Relaxed structures from a DFT study of an N vacancy near the interface of Si3N4 on the polar faces of GaN

They can include metastable forms and reference structures, such as a clean host or a free molecule. Learned potentials proposed many of the starting structures, and made any amorphous part.

A periodic cell (Ga150H42N291Si100, charge +2, net moment 1 μB), relaxed in HSE06:
583
Lattice="11.0371 11.4701 0 -11.9201 11.4701 0 -0.2932 -0.2245 23.9293" pbc="T T T"
H -4.239 10.294 0.021
H 7.241 10.308 0.027
N -1.76 12.699 0.442
N 9.719 12.701 0.448
N 0.028 6.627 0.538
N -0.413 18.097 0.543
N -2.295 4.403 0.684
N -2.737 15.872 0.682
N 0.761 3.564 0.834
N 2.165 8.855 0.834
N -0.942 9.633 0.785
N -7.177 11.087 0.776
N 4.305 11.087 0.776
N -4.928 13.433 0.82
N 6.553 13.435 0.825
N -8.083 14.182 0.836
N 3.398 14.183 0.835
N 0.321 15.033 0.832
N -5.792 16.449 0.759
N 5.69 16.45 0.76
N 1.723 20.328 0.84
N -1.385 21.104 0.801
N 3.053 5.774 0.888
N -3.174 7.355 0.926
N -6.215 8.078 0.899
N 5.263 8.078 0.898
N -10.237 11.902 0.874
N 1.245 11.899 0.861
N 2.615 17.244 0.893
N -3.616 18.826 0.938
N -4.063 10.399 1.008
N 7.416 10.404 1.015
Ga -3.18 13.962 1.241
Ga 8.299 13.972 1.248
Ga -1.345 7.837 1.345
Ga -2.249 10.968 1.31
Ga 9.227 10.977 1.312
Ga -1.786 19.305 1.343
Ga 0.4 1.684 1.359
Ga -0.528 4.875 1.41
Ga 4.75 6.259 1.409
Ga 1.776 7.028 1.361
Ga 0.838 10.179 1.387
Ga -5.392 11.736 1.443
Ga 6.083 11.741 1.448
Ga -8.542 12.371 1.45
Ga 2.935 12.37 1.447
Ga -0.04 13.146 1.352
Ga -6.233 14.641 1.401
Ga 5.248 14.645 1.404
Ga -0.97 16.337 1.402
Ga -4.079 17.023 1.445
Ga 4.316 17.73 1.411
Ga 1.342 18.499 1.355
Ga 0.399 21.652 1.391
Ga 2.579 4.079 1.462
Ga -3.633 5.56 1.452
Ga -7.56 9.338 1.491
Ga 3.912 9.338 1.489
Ga 2.141 15.547 1.46
Ga -4.478 8.612 1.558
Ga 6.992 8.617 1.554
N 0.351 1.74 3.345
N -0.513 4.83 3.335
N -1.375 7.843 3.31
N -2.261 10.934 3.295
N 9.216 10.937 3.307
N -0.089 13.207 3.335
N -3.124 13.969 3.267
N 8.356 13.973 3.275
N -0.955 16.293 3.333
N -1.818 19.31 3.332
N 2.566 3.997 3.408
N -3.604 5.547 3.376
N 4.813 6.315 3.385
N 1.688 7.088 3.352
N -7.572 9.361 3.414
N 3.906 9.363 3.412
N 0.811 10.119 3.363
N -5.389 11.66 3.4
N 6.09 11.663 3.406
N -8.447 12.414 3.408
N 3.034 12.415 3.403
N -6.271 14.726 3.367
N 5.21 14.731 3.369
N 2.127 15.467 3.407
N -4.051 17.009 3.375
N 4.376 17.785 3.386
N 1.254 18.559 3.356
N 0.37 21.59 3.376
N -4.477 8.61 3.464
N 6.996 8.613 3.468
Ga -4.911 13.46 3.944
Ga 6.569 13.467 3.949
Ga -1.393 21.126 3.95
Ga 0.799 3.511 3.994
Ga -2.268 4.269 3.976
Ga 3.018 5.803 3.97
Ga -0.056 6.599 4.012
Ga -3.128 7.332 4.012
Ga 2.116 8.858 4.016
Ga -0.951 9.642 3.971
Ga -4.023 10.423 4.002
Ga 7.45 10.43 4.003
Ga -10.239 11.925 3.98
Ga 1.24 11.915 3.975
Ga -1.83 12.699 3.984
Ga 9.647 12.711 3.993
Ga -8.024 14.201 4.021
Ga 3.461 14.199 4.022
Ga 0.364 14.966 3.987
Ga -2.712 15.725 3.966
Ga -5.83 16.491 4.009
Ga 5.664 16.497 4.015
Ga 2.591 17.269 3.967
Ga -0.48 18.051 3.976
Ga -3.594 18.792 3.976
Ga 1.684 20.332 4.019
Ga -6.248 8.081 4.054
Ga 5.216 8.08 4.05
Ga -7.134 11.155 4.052
Ga 4.34 11.155 4.052
N -2.264 4.271 5.932
N 3.019 5.801 5.943
N -0.952 9.642 5.933
N -4.916 13.452 5.925
N 6.565 13.453 5.929
N 0.369 14.972 5.949
N -2.708 15.737 5.927
N 2.58 17.27 5.943
N -1.387 1.212 5.967
N 0.806 3.506 5.955
N -0.068 6.578 5.961
N -3.137 7.34 5.956
N -6.255 8.093 5.992
N 5.224 8.091 5.991
N -9.353 8.873 5.978
N 2.128 8.87 5.967
N -4.026 10.41 5.957
N 7.458 10.411 5.967
N -7.138 11.154 6
N 4.344 11.155 6
N -10.24 11.917 5.968
N 1.247 11.921 5.955
N -1.828 12.687 5.953
N -8.024 14.207 5.976
N 3.46 14.209 5.977
N -5.812 16.495 5.958
N 5.674 16.499 5.96
N -0.498 18.031 5.965
N -3.599 18.799 5.959
N -1.397 21.102 5.963
Ga -1.828 19.31 6.374
Ga -4.049 16.991 6.542
Ga 0.379 1.733 6.621
Ga -2.721 2.495 6.577
Ga 2.574 4.021 6.594
Ga -0.501 4.788 6.588
Ga -3.594 5.552 6.559
Ga -6.689 6.296 6.59
Ga 4.775 6.293 6.59
Ga 1.708 7.081 6.588
Ga -1.377 7.874 6.597
Ga -4.473 8.621 6.573
Ga 6.985 8.634 6.56
Ga -7.578 9.369 6.611
Ga 3.885 9.371 6.605
Ga -10.665 10.147 6.619
Ga 0.805 10.145 6.612
Ga -2.264 10.903 6.605
Ga 9.208 10.912 6.614
Ga -5.359 11.672 6.593
Ga 6.113 11.682 6.596
Ga -8.472 12.431 6.611
Ga 3.002 12.431 6.616
Ga -0.062 13.187 6.612
Ga -3.161 13.945 6.576
Ga -6.252 14.701 6.58
Ga 5.231 14.712 6.586
Ga 2.138 15.486 6.589
Ga -0.946 16.225 6.57
Ga 1.291 18.553 6.575
N -2.729 2.502 8.535
N -0.488 4.788 8.542
N -3.602 5.566 8.498
N -6.69 6.29 8.541
N 4.79 6.286 8.543
N 1.717 7.085 8.532
N -1.371 7.901 8.548
N -4.485 8.626 8.519
N 7.002 8.636 8.512
N 3.89 9.359 8.547
N -3.162 13.962 8.532
N -6.253 14.698 8.536
N 5.222 14.707 8.54
N -0.937 16.244 8.528
N -4.041 17.015 8.486
N 1.274 18.568 8.526
N 0.387 1.724 8.602
N 2.578 4.016 8.556
N -7.594 9.354 8.553
N -10.671 10.137 8.606
N 0.814 10.144 8.586
N -2.265 10.904 8.568
N 9.216 10.9 8.589
N -5.371 11.661 8.557
N 6.112 11.66 8.563
N -8.465 12.433 8.571
N 3.004 12.434 8.574
N -0.055 13.19 8.589
N 2.132 15.49 8.554
Ga -2.275 4.312 9.128
Ga -0.056 6.601 9.138
Ga -3.145 7.355 9.12
Ga -6.24 8.082 9.142
Ga 5.2 8.08 9.142
Ga -2.721 15.746 9.135
Ga -1.404 1.276 9.205
Ga 0.834 3.524 9.243
Ga -5.347 5.015 9.158
Ga 3.005 5.798 9.199
Ga -9.332 8.862 9.245
Ga 2.126 8.856 9.22
Ga -4.034 10.393 9.19
Ga 7.435 10.408 9.216
Ga -7.15 11.137 9.18
Ga 4.316 11.142 9.178
Ga -1.835 12.686 9.192
Ga -4.928 13.44 9.188
Ga 6.543 13.453 9.19
Ga -8.022 14.222 9.216
Ga 3.459 14.215 9.214
Ga 0.41 14.948 9.245
Ga -5.823 16.464 9.16
Ga 2.601 17.254 9.202
Ga -0.376 17.936 9.174
Ga -3.756 18.762 9.152
Ga -0.934 9.674 9.284
Ga -10.183 11.95 9.289
Ga 1.266 11.9 9.279
Ga -1.304 21.447 9.464
N -3.134 7.376 11.034
N -2.72 15.81 11.049
N -0.511 18.116 11.041
N -3.559 18.856 11.015
N -1.42 1.244 11.141
N -2.28 4.342 11.051
N -5.338 4.982 11.107
N 3.008 5.803 11.143
N -0.058 6.633 11.056
N -6.232 8.044 11.076
N 5.253 8.045 11.073
N -7.197 11.091 11.114
N 4.28 11.088 11.113
N -1.857 12.711 11.131
N -5.773 16.455 11.105
N 2.559 17.275 11.142
N 0.83 3.528 11.238
N -9.332 8.837 11.19
N 2.148 8.83 11.176
N -4.049 10.394 11.159
N 7.432 10.399 11.175
N -4.926 13.433 11.153
N 6.549 13.434 11.155
N -8.02 14.229 11.168
N 3.452 14.227 11.168
N 0.387 15.003 11.231
N -0.924 9.74 11.316
N -10.202 11.897 11.259
N 1.274 11.894 11.255
N -1.364 21.247 11.379
Ga -2.713 2.577 11.703
Ga -0.518 4.87 11.658
Ga -3.607 5.625 11.719
Ga 4.795 6.247 11.713
Ga -6.675 6.25 11.712
Ga -1.388 7.894 11.734
Ga -4.476 8.584 11.707
Ga 6.988 8.599 11.717
Ga -5.439 11.627 11.723
Ga 6.022 11.638 11.726
Ga -3.146 14.024 11.702
Ga -0.964 16.322 11.667
Ga -4.047 17.077 11.727
Ga -1.824 19.38 11.738
Ga 1.673 7.051 11.819
Ga -7.532 9.282 11.759
Ga 3.927 9.279 11.755
Ga -0.089 13.173 11.845
Ga -6.252 14.682 11.784
Ga 5.221 14.689 11.781
Ga 1.25 18.529 11.831
Ga 0.354 1.719 11.854
Ga 2.607 4.055 11.928
Ga -2.349 10.996 11.869
Ga 9.091 11.043 11.945
Ga -8.423 12.437 11.866
Ga 3.042 12.43 11.862
Ga 2.168 15.519 11.929
Ga 0.928 10.1 12.012
Ga -10.504 10.122 12.064
H 0.211 1.495 13.391
H -8.219 12.57 13.444
H 3.288 12.578 13.441
H -0.225 12.996 13.388
N -2.966 14.42 13.547
N -2.531 2.952 13.55
N -0.68 5.196 13.587
N -3.394 5.771 13.632
N -6.465 6.094 13.604
N 5.026 6.086 13.601
N -1.485 7.811 13.629
N -4.496 8.272 13.594
N 6.986 8.261 13.587
N -5.81 11.488 13.555
N 5.672 11.491 13.558
N -1.115 16.67 13.583
N -3.822 17.242 13.624
N -1.925 19.283 13.62
N 1.397 7.129 13.738
N -7.419 8.676 13.743
N 4.06 8.67 13.738
N 0.954 18.609 13.736
N 2.953 4.276 13.8
N 2.508 15.75 13.8
N -2.888 11.466 13.936
N 8.591 11.468 13.948
N -6.339 14.595 13.873
N 5.136 14.599 13.873
H -0.015 4.532 14.012
N -9.906 9.817 13.971
N 1.568 9.812 13.956
H -0.45 16.006 14.015
Si -2.32 4.574 14.082
H -7.21 9.607 14.134
H 4.267 9.6 14.13
H -5.371 14.85 14.094
H 6.105 14.855 14.091
Si -2.757 16.037 14.083
Si -3.078 7.412 14.154
Si -5.98 7.601 14.199
Si 5.493 7.596 14.197
Si -3.519 18.881 14.156
Si -0.221 6.833 14.268
Si -0.66 18.306 14.271
Si -7.367 16.108 14.366
Si 4.111 16.113 14.365
H 0.461 2.65 14.47
Si 2.38 8.333 14.483
H -2.15 10.972 14.487
H 9.329 10.982 14.512
H 0.019 14.124 14.466
Si 1.949 19.806 14.491
Si -4.512 11.177 14.625
Si 6.961 11.189 14.635
Si -6.295 12.808 14.602
Si 5.169 12.813 14.598
Si -3.068 13.183 14.715
Si 8.401 13.202 14.728
N 0.559 3.399 15.155
N 0.116 14.876 15.15
Si 2.18 3.911 15.275
Si -10.577 10.6 15.268
Si 0.901 10.595 15.254
N -4.645 12.844 15.29
N 6.826 12.849 15.295
Si 1.739 15.381 15.275
N -10.391 12.275 15.514
N 1.086 12.272 15.507
N -2.269 4.318 15.745
N -0.8 10.645 15.676
N -2.705 15.795 15.744
N -1.243 22.119 15.679
N -8.546 14.213 15.846
N 2.931 14.21 15.844
N -1.366 1.838 15.909
N -5.785 7.645 15.906
N 5.697 7.646 15.903
N -3.011 7.852 15.857
N -4.888 10.171 15.926
N 6.592 10.172 15.926
N -7.253 11.938 15.905
N 4.222 11.937 15.905
N -1.805 13.307 15.904
N -3.45 19.325 15.854
N -0.391 6.781 16.013
N -0.834 18.255 16.012
N -7.215 16.301 16.092
N 4.26 16.3 16.092
Si -0.856 3.462 16.175
N -8.672 8.039 16.171
N 2.809 8.038 16.167
Si -1.296 14.928 16.175
Si -0.09 0.806 16.291
Si -0.533 12.269 16.285
Si 2.583 12.649 16.28
Si -8.89 12.652 16.283
H -2.44 5.098 16.365
N 1.95 5.254 16.403
Si -4.44 8.585 16.441
Si 7.038 8.586 16.442
H -2.871 16.576 16.364
N 1.508 16.726 16.401
Si -1.673 7.577 16.9
Si -7.099 7.926 16.904
Si 4.379 7.926 16.901
N -10.191 10.019 16.896
N 1.291 10.022 16.89
Si -6.201 10.864 16.922
Si 5.274 10.865 16.923
Si -2.115 19.05 16.902
Si -7.384 14.81 16.989
Si 4.091 14.809 16.988
H -5.499 13.524 17.076
H 5.976 13.524 17.075
Si 3.444 5.393 17.207
Si 0.494 5.75 17.157
Si 3.001 16.863 17.208
Si 0.052 17.218 17.157
Si -0.361 10.192 17.297
Si -0.806 21.665 17.302
N -7.233 9.576 17.52
N 4.247 9.575 17.52
N -0.405 4.212 17.615
Si -8.965 9.162 17.603
Si 2.513 9.161 17.599
N -0.847 15.683 17.614
N -6.232 13.822 17.722
N 5.244 13.821 17.722
H -4.666 6.047 17.844
H -5.108 17.517 17.845
N -1.175 8.909 17.935
N -9.326 12.826 17.925
N 2.148 12.826 17.923
N -1.62 20.381 17.937
N -0.14 0.311 18.006
N -0.58 11.779 18.002
N -2.076 6.426 18.09
N 4.065 6.697 18.101
N -2.518 17.897 18.089
N 3.62 18.168 18.102
N 3.5 4.002 18.205
N -4.396 8.766 18.152
N 7.086 8.766 18.152
N -5.076 11.587 18.175
N 6.403 11.587 18.175
N 3.055 15.471 18.203
H -9.866 12.083 18.339
H 1.605 12.084 18.335
N 0.605 6.746 18.586
N 0.162 18.218 18.585
H -3.183 13.613 18.695
H 8.293 13.614 18.7
Si -3.547 5.989 18.8
Si -3.989 17.458 18.8
Si -4.109 10.359 18.879
Si 7.369 10.36 18.88
Si -9.241 14.197 18.942
Si 2.236 14.195 18.941
N -1.822 2.207 19.119
Si -1.413 3.889 19.053
N -2.262 13.676 19.116
Si -1.854 15.357 19.054
Si -6.02 12.744 19.156
Si 5.457 12.745 19.156
N -3.119 4.424 19.342
N -9.367 8.844 19.333
N 2.114 8.844 19.331
N -3.559 15.894 19.343
Si -1.111 0.683 19.422
Si -0.908 6.511 19.376
Si -1.551 12.15 19.418
Si -1.351 17.981 19.376
N -2.499 10.67 19.494
N 8.98 10.671 19.496
Si -1.369 9.294 19.636
Si -1.812 20.765 19.639
Si -4.974 8.121 19.718
Si 6.504 8.121 19.718
Si 4.278 6.274 19.824
Si 3.837 17.744 19.825
Si 1.605 7.263 19.936
Si 1.163 18.733 19.936
N 1.309 3.027 19.971
N -6.939 11.395 19.954
N 4.541 11.394 19.954
N 0.868 14.498 19.971
N -0.542 4.976 20.077
N -8.093 13.753 20.115
N 3.387 13.752 20.112
N -0.983 16.447 20.077
N -3.979 6.856 20.249
N -6.491 16.369 20.18
N 4.987 16.369 20.178
N -4.42 18.326 20.249
N 2.567 5.859 20.269
N -1.582 7.771 20.317
N -6.581 7.922 20.269
N 4.898 7.922 20.269
N -4.836 9.749 20.316
N 6.645 9.748 20.317
N 2.124 17.329 20.269
N -2.024 19.241 20.318
Si -4.365 4.043 20.438
N -5.517 13.945 20.366
N 5.962 13.946 20.365
Si -4.807 15.512 20.437
N -9.778 11.786 20.502
N 1.702 11.786 20.502
Si 1.131 4.656 20.613
N -0.023 9.886 20.583
Si -9.758 10.06 20.575
Si 1.721 10.06 20.572
Si 0.691 16.126 20.612
N -0.466 21.357 20.585
Si -6.693 9.734 20.8
Si 4.785 9.734 20.801
Si -8.144 12.194 20.799
Si 3.335 12.194 20.799
Si -7.02 14.828 20.757
Si 4.459 14.828 20.756
N -0.484 0.931 21.138
Si 1.135 1.598 21.052
H -0.381 10.697 21.1
N -0.926 12.402 21.136
Si 0.694 13.066 21.052
H -0.823 22.169 21.101
Si -2.786 7.369 21.468
N 0.697 7.358 21.547
H 0.151 8.217 21.496
Si -3.228 18.839 21.469
N 0.254 18.829 21.548
H -0.291 19.689 21.498
N -8.337 9.883 21.668
N 3.143 9.883 21.667
Si -4.213 10.087 21.914
Si 7.265 10.085 21.916
N -3.547 11.744 22.148
N -4.115 4.299 22.175
N 7.933 11.742 22.154
N -4.556 15.769 22.175
N 0.776 4.825 22.322
N -3.278 8.737 22.324
N 8.201 8.734 22.33
N 0.335 16.296 22.323
N -1.933 6.021 22.36
N -5.945 10.142 22.401
N 5.534 10.141 22.402
N -7.403 15.097 22.414
N 4.076 15.098 22.413
N -2.375 17.492 22.363
Si -1.669 1.253 22.501
N 1.676 2.295 22.54
N -1.357 3.027 22.526
H -4.353 12.292 22.464
H 7.126 12.291 22.467
N -7.846 12.403 22.475
N 3.635 12.403 22.474
Si -2.111 12.722 22.497
N 1.236 13.767 22.538
N -1.797 14.498 22.524
H -5.991 6.115 22.563
H 5.487 6.116 22.564
Si -0.168 6.229 22.638
Si -0.61 17.699 22.636
Si -2.509 4.392 22.835
Si -2.95 15.86 22.833
Si -6.136 16.187 22.934
Si 5.345 16.187 22.935
Si 0.379 3.348 23.039
Si -7.424 10.823 22.952
Si 4.055 10.823 22.952
Si -8.494 13.87 23.042
Si 2.987 13.87 23.042
Si -0.061 14.817 23.037
H 1.927 8.631 23.743
H -1.305 9.391 23.696
H 1.486 20.109 23.749
H -1.748 20.861 23.711
H -3.518 7.291 23.847
H -6.467 7.909 23.811
H 5.009 7.908 23.81
H -3.956 18.764 23.857
